Relaxed structures: Fm-3m Pb(111) on R-3 Te4O9(0001)

7 cells of Pb(111) on 1 of Te4O9(0001), with [12-3] along [11-20]; the film is strained by +0.1% and +0.1% in the plane and +0.0% along its normal. The learned potential PET-MAD placed the film on the substrate, for up to three pairs of terminations. DFT then relaxed up to 6 Å on each side of the interface, with the rest of the substrate held and the rest of the film rigid, and the same atoms of each slab alone.

The interface (O72Pb35Te32), relaxed in r2SCAN+rVV10:
139
Lattice="9.2981 0 0 -4.649 8.0524 0 0 0 44.8" pbc="T T F"
O 1.53 0.21 6.699
O 8.354 1.224 6.703
O 4.066 6.623 6.701
Te 3.478 0.423 6.976
Te 7.194 2.804 6.979
Te 3.279 4.831 6.977
O -0.548 3.93 7.107
O 1.523 5.611 7.103
O -0.976 6.564 7.106
O 5.541 0.715 7.492
O 2.498 2.897 7.487
O 5.911 4.444 7.492
Te 0.001 0.003 7.822
Te 0.001 5.372 8.313
O 3.242 0.77 8.836
O 7.009 2.426 8.839
O 3.695 4.864 8.836
O 0.484 1.473 9.026
O -3.614 6.903 9.024
O 3.138 7.741 9.03
Te 6.106 0.572 9.308
Te 2.091 2.484 9.306
Te 5.755 5.006 9.309
O 0.901 4.12 9.444
O -1.53 5.22 9.447
O 0.635 6.774 9.447
O 4.01 1.288 11.592
O 6.178 2.829 11.592
O 3.759 3.936 11.592
Te -1.124 3.078 11.759
Te 2.545 5.54 11.759
Te -1.421 7.487 11.759
O 1.516 0.257 11.964
O 8.317 1.185 11.964
O 4.113 6.611 11.964
O 0.93 3.285 12.262
O -2.269 5.605 12.262
O 1.339 7.215 12.262
Te 4.649 2.684 12.709
Te 0 0 13.146
O -1.339 3.522 13.592
O 2.269 5.132 13.592
O -0.93 7.451 13.592
O 5.63 1.499 13.89
O 3.132 2.427 13.89
O 5.185 4.126 13.89
Te 1.421 3.25 14.096
Te -2.545 5.197 14.096
Te 1.124 7.658 14.096
O 0.639 1.396 14.262
O -3.759 6.801 14.262
O 3.12 7.908 14.262
O -0.639 3.972 16.405
O 1.529 5.513 16.405
O -0.89 6.62 16.405
Te 2.545 0.172 16.571
Te 7.877 2.118 16.571
Te 3.525 5.762 16.571
O 4.113 1.242 16.777
O 6.165 2.941 16.777
O 3.668 3.869 16.777
O 7.029 0.236 17.075
O 1.339 1.847 17.075
O 5.579 5.969 17.075
Te 0 5.368 17.521
Te 4.649 2.684 17.958
O -0.93 2.083 18.405
O 3.31 6.206 18.405
O -2.38 7.816 18.405
O 0.981 4.183 18.703
O -1.517 5.111 18.703
O 0.536 6.81 18.703
Te 1.124 2.29 18.908
Te -3.228 5.934 18.908
Te 2.104 7.881 18.908
O 5.539 1.433 19.075
O 3.12 2.539 19.075
O 5.288 4.08 19.075
O 1.536 0.115 21.228
O 8.434 1.275 21.23
O 3.979 6.664 21.23
Te 3.534 0.361 21.332
Te 7.223 2.883 21.33
Te 3.192 4.81 21.333
O -0.498 3.911 21.617
O 1.516 5.666 21.623
O -1.013 6.534 21.618
O 5.603 0.515 21.821
O 2.288 2.943 21.816
O 6.058 4.601 21.819
Te -4.648 8.051 22.363
Te -0.001 5.371 22.829
O 3.373 0.895 23.157
O 6.837 2.478 23.155
O 3.737 4.677 23.156
O 0.605 1.412 23.598
O -3.729 6.822 23.598
O 3.124 7.868 23.599
Te 6.016 0.593 23.674
Te 2.152 2.551 23.672
Te 5.785 4.912 23.673
O 0.909 4.113 23.964
O -1.541 5.208 23.969
O 0.627 6.788 23.969
Pb 9.29 0 26.668
Pb 0.575 3.497 26.816
Pb -1.955 5.821 26.828
Pb 1.312 6.833 26.797
Pb 3.29 1.118 26.916
Pb 6.641 2.325 26.928
Pb 3.936 4.666 26.924
Pb -0.653 1.834 29.539
Pb 3.344 6.536 29.548
Pb 5.329 0.685 29.554
Pb 2.639 3.027 29.555
Pb 6 4.206 29.566
Pb 0.01 5.317 29.584
Pb -2.686 7.638 29.555
Pb 7.313 0.309 32.362
Pb 1.335 1.46 32.362
Pb 4.656 2.61 32.362
Pb -1.321 3.76 32.362
Pb 2 4.911 32.362
Pb 5.32 6.061 32.362
Pb -0.657 7.211 32.362
Pb 3.325 1.077 35.282
Pb 6.645 2.227 35.282
Pb 0.668 3.377 35.282
Pb 3.989 4.528 35.282
Pb -1.989 5.678 35.282
Pb 1.332 6.828 35.282
Pb 4.653 7.979 35.282
Pb 5.324 0.701 38.033
Pb -0.653 1.852 38.033
Pb 2.668 3.002 38.033
Pb 5.989 4.152 38.033
Pb 0.011 5.303 38.033
Pb 3.332 6.453 38.033
Pb -2.645 7.604 38.033

The strained slab of Fm-3m Pb(111) alone (Pb35), relaxed in r2SCAN+rVV10:
35
Lattice="9.2981 0 0 -4.649 8.0524 0 0 0 25.6" pbc="T T F"
Pb -0.007 0.066 7.29
Pb 3.313 1.22 7.291
Pb 6.634 2.368 7.291
Pb 0.657 3.516 7.291
Pb 3.978 4.67 7.291
Pb -2 5.821 7.291
Pb 1.321 6.968 7.291
Pb 5.321 0.799 9.958
Pb -0.656 1.95 9.959
Pb 2.665 3.1 9.959
Pb 5.985 4.25 9.959
Pb 0.008 5.401 9.958
Pb 3.329 6.552 9.959
Pb -2.649 7.702 9.959
Pb 7.314 0.378 12.789
Pb 1.337 1.528 12.789
Pb 4.657 2.679 12.789
Pb -1.32 3.829 12.789
Pb 2.001 4.979 12.789
Pb 5.322 6.13 12.789
Pb -0.656 7.28 12.789
Pb 3.326 1.145 15.709
Pb 6.647 2.296 15.709
Pb 0.669 3.446 15.709
Pb 3.99 4.596 15.709
Pb -1.987 5.747 15.709
Pb 1.333 6.897 15.709
Pb -4.644 8.047 15.709
Pb 5.326 0.77 18.46
Pb -0.652 1.921 18.46
Pb 2.669 3.071 18.46
Pb 5.99 4.221 18.46
Pb 0.013 5.372 18.46
Pb 3.333 6.522 18.46
Pb -2.644 7.672 18.46
